Relaxed structures from a DFT study of the aqueous cleavage of the Si-H bond of Si(GeH3)(OH)2-H (a cluster model of SiGe) by water; 3 further explicit waters

They can include metastable forms and fragments. Learned potentials proposed many of the starting structures.

The products' complex (1 Ge, 14 H, 6 O and 1 Si atoms, singlet), relaxed in B3LYP-D4 in a continuum of water:
22
pbc="F F F"
O 0.028 1.83 -0.138
Si 0.628 0.577 0.732
O -0.466 -0.061 1.773
Ge 2.504 1.325 1.985
H 2.285 -3.112 0.721
O -2.133 0.976 -1.574
O -2.904 -0.43 0.669
O -0.503 -0.871 -2.691
O 1.054 -0.569 -0.406
H -0.777 1.66 -0.691
H -1.377 -0.261 1.42
H 3.575 1.929 1.055
H 2.094 2.402 3.01
H 3.145 0.151 2.753
H -2.767 0.045 -0.185
H -1.637 0.331 -2.142
H 1.568 -3.238 0.947
H -2.688 1.504 -2.169
H 0.127 -0.8 -1.938
H -3.089 -1.349 0.42
H 1.329 -1.442 -0.08
H 0.003 -0.598 -3.471

An intermediate (1 Ge, 14 H, 6 O and 1 Si atoms, singlet), relaxed in B3LYP-D4 in a continuum of water:
22
pbc="F F F"
O 0.345 -1.523 0.256
Si 1.303 -0.098 0.411
O 0.613 1.377 -0.096
Ge 2.207 -0.293 -1.962
H 2.696 -0.243 0.936
O -1.959 0.31 2.441
O -1.754 0.995 -1.467
O -2.188 -0.89 0.229
O 0.659 0.184 2.041
H 0.51 -2.029 -0.555
H 0.266 1.906 0.642
H 3.314 0.78 -2.252
H 2.959 -1.623 -2.328
H 1.254 -0.115 -3.197
H -0.956 0.33 2.366
H -1.244 -1.271 0.24
H -1.608 0.688 -2.376
H -0.854 1.21 -1.114
H -2.139 -0.166 -0.499
H -2.237 -0.378 1.136
H -2.245 1.237 2.431
H 1.058 -0.387 2.713

An intermediate (1 Ge, 14 H, 6 O and 1 Si atoms, singlet), relaxed in B3LYP-D4 in a continuum of water:
22
pbc="F F F"
O 0.315 -0.772 0.819
Si 0.6 1.251 0.573
O 2.003 0.89 1.43
Ge 0.573 0.841 -1.796
H 0.812 2.758 0.538
O -0.895 1.321 1.368
O -3.259 0.259 0.434
O -1.805 -1.878 -0.404
O 2.439 -2.212 -0.034
H 1.108 -1.306 0.546
H 2.531 1.68 1.617
H 0.952 2.107 -2.607
H 1.56 -0.271 -2.233
H -0.819 0.396 -2.309
H -1.14 2.233 1.585
H -1.674 -1.79 -1.361
H -2.441 0.656 0.822
H -3.831 0.067 1.192
H -2.452 -1.165 -0.169
H -0.468 -1.185 0.354
H 2.665 -1.798 -0.883
H 3.227 -2.084 0.518
